Relaxed crystal structures

LaAcO3 (P3m1), relaxed in HSE06:
{"group": "P3m1", "cell": {"a": 4.002, "c": 6.232}, "sites": [["La", "1b", "1/3", "2/3", 0.245], ["Ac", "1c", "2/3", "1/3", 0.7515], ["O", "1a", 0, 0, -0.0138], ["O", "1b", "1/3", "2/3", 0.6243], ["O", "1c", "2/3", "1/3", 0.3345]]}

FrLaO2 (P4/nmm), relaxed in HSE06:
{"group": "P4/nmm", "origin": 2, "cell": {"a": 4.532, "c": 9.818}, "sites": [["Fr", "2c", 0.25, 0.25, 0.8757], ["La", "2c", 0.25, 0.25, 0.4], ["O", "2c", 0.25, 0.25, 0.1847], ["O", "2b", 0.75, 0.25, 0.5]]}

KLaO2 (P4/nmm), relaxed in HSE06:
{"group": "P4/nmm", "origin": 2, "cell": {"a": 4.336, "c": 9.573}, "sites": [["K", "2c", 0.25, 0.25, 0.8954], ["La", "2c", 0.25, 0.25, 0.3863], ["O", "2c", 0.25, 0.25, 0.1636], ["O", "2b", 0.75, 0.25, 0.5]]}

FrLaO2 (Pna21), relaxed in HSE06:
{"group": "Pna2_1", "cell": {"a": 7.156, "b": 9.177, "c": 6.829}, "sites": [["Fr", "4a", 0.4285, 0.122, 0.49], ["La", "4a", 0.0577, 0.1267, 0.0002], ["O", "4a", 0.3628, 0.1816, 0.9373], ["O", "4a", 0.0318, 0.0727, 0.3244]]}
